Relaxed structures: YOBr on ZrNBr

In the stack, the two sheets are strained by up to about 3% to share a cell.

The stack (Br54N30O24Y24Zr30), relaxed in r2SCAN+rVV10:
162
Lattice="10.8658 0 0 -5.4329 15.9903 0 0 0 29.6586" pbc="T T F"
Br 0 2.134 7.007
Br 3.622 2.134 7.007
Br 7.243 2.134 7.009
Br -1.811 5.332 7.008
Br 1.811 5.333 7.007
Br 5.433 5.332 7.007
Br 0 8.53 7.009
Br 3.622 8.531 7.007
Br 7.244 8.53 7.007
Br -1.811 11.728 7.008
Br 1.811 11.728 7.009
Br 5.433 11.729 7.007
Br -3.622 14.927 7.008
Br 0 14.926 7.008
Br 3.622 14.927 7.008
Zr 0.002 0 8.982
Zr 3.622 0.001 8.982
Zr 7.243 0 8.982
Zr 1.811 3.198 8.982
Zr 5.433 3.2 8.981
Zr 9.056 3.197 8.981
Zr 0.001 6.395 8.982
Zr 3.621 6.396 8.982
Zr 7.245 6.397 8.982
Zr -1.812 9.594 8.982
Zr 1.812 9.593 8.982
Zr 5.432 9.595 8.981
Zr -3.623 12.794 8.982
Zr -0.001 12.792 8.982
Zr 3.623 12.792 8.981
N 1.811 1.076 9.416
N 5.432 1.077 9.416
N 9.056 1.075 9.416
N 0.001 4.273 9.417
N 3.621 4.274 9.416
N 7.245 4.274 9.416
N -1.81 7.472 9.416
N 1.811 7.471 9.416
N 5.433 7.473 9.416
N -3.623 10.671 9.417
N 0 10.67 9.416
N 3.622 10.67 9.416
N -1.812 13.869 9.416
N 1.811 13.868 9.416
N 5.433 13.869 9.417
N 1.811 3.186 11.142
N 5.432 3.189 11.14
N 9.056 3.188 11.139
N -0.001 6.384 11.141
N 3.622 6.384 11.141
N 7.244 6.387 11.14
N -1.812 9.585 11.141
N 1.811 9.582 11.139
N 5.433 9.584 11.142
N -3.622 12.781 11.142
N -0.002 12.782 11.14
N 3.624 12.781 11.139
N -5.43 15.979 11.142
N -1.812 15.979 11.142
N 1.81 15.981 11.138
Zr 1.812 1.065 11.577
Zr 5.433 1.066 11.574
Zr 9.056 1.066 11.573
Zr -0.001 4.263 11.576
Zr 3.622 4.264 11.576
Zr 7.244 4.264 11.573
Zr -1.811 7.463 11.575
Zr 1.811 7.461 11.575
Zr 5.433 7.462 11.575
Zr 0.001 10.66 11.573
Zr 3.621 10.659 11.574
Zr 7.243 10.659 11.577
Zr -1.811 13.857 11.575
Zr 1.811 13.859 11.571
Zr 5.434 13.856 11.575
Br 7.245 2.136 13.535
Br 9.053 5.332 13.549
Br 0.004 8.522 13.55
Br 3.617 8.52 13.547
Br 1.813 11.718 13.532
Br 0.006 14.922 13.543
Br 3.616 14.922 13.538
Br -0.003 2.129 13.557
Br 3.625 2.128 13.559
Br 1.811 5.321 13.554
Br 5.435 5.331 13.552
Br 7.243 8.53 13.557
Br -1.809 11.724 13.559
Br 5.428 11.724 13.557
Br -3.622 14.921 13.565
Br 1.67 1.502 17.068
Br 7.1 1.494 17.087
Br -1.046 4.162 17.07
Br 4.382 4.164 17.068
Br 1.667 6.84 17.069
Br 7.101 6.827 17.067
Br -1.052 9.501 17.071
Br 4.389 9.504 17.074
Br -3.763 12.163 17.068
Br 1.666 12.169 17.089
Br -1.057 14.827 17.079
Br 4.393 14.827 17.085
Y 4.384 1.502 18.73
Y 9.819 1.503 18.731
Y 1.668 4.167 18.729
Y 7.101 4.168 18.73
Y -1.048 6.833 18.73
Y 4.385 6.833 18.73
Y 1.668 9.498 18.731
Y 7.102 9.499 18.729
Y -1.05 12.163 18.73
Y 4.386 12.163 18.731
Y -3.764 14.828 18.73
Y 1.668 14.828 18.733
O 0.311 0.171 19.87
O 3.027 0.171 19.869
O 5.743 0.17 19.87
O 8.46 0.171 19.87
O 0.31 2.836 19.869
O 3.026 2.836 19.869
O 5.743 2.836 19.869
O 8.46 2.836 19.869
O 0.309 5.501 19.868
O 3.026 5.501 19.868
O 5.742 5.501 19.868
O 8.459 5.501 19.868
O -2.406 8.166 19.868
O 0.31 8.166 19.869
O 3.027 8.166 19.869
O 5.744 8.165 19.868
O -2.407 10.831 19.869
O 0.31 10.831 19.869
O 3.027 10.831 19.869
O 5.743 10.831 19.869
O -2.407 13.496 19.869
O 0.309 13.496 19.87
O 3.026 13.496 19.87
O 5.743 13.496 19.869
Y 1.668 1.503 21.007
Y 7.101 1.503 21.007
Y -1.048 4.168 21.007
Y 4.384 4.168 21.007
Y 1.668 6.833 21.007
Y 7.101 6.833 21.007
Y -1.048 9.498 21.007
Y 4.385 9.498 21.007
Y -3.765 12.163 21.007
Y 1.668 12.163 21.007
Y -1.048 14.828 21.007
Y 4.385 14.828 21.007
Br 4.385 1.503 22.666
Br 9.818 1.503 22.666
Br 1.668 4.167 22.665
Br 7.101 4.167 22.665
Br -1.048 6.833 22.664
Br 4.385 6.833 22.664
Br 1.669 9.498 22.666
Br 7.102 9.498 22.666
Br -1.049 12.162 22.665
Br 4.384 12.162 22.665
Br -3.765 14.828 22.664
Br 1.668 14.828 22.664
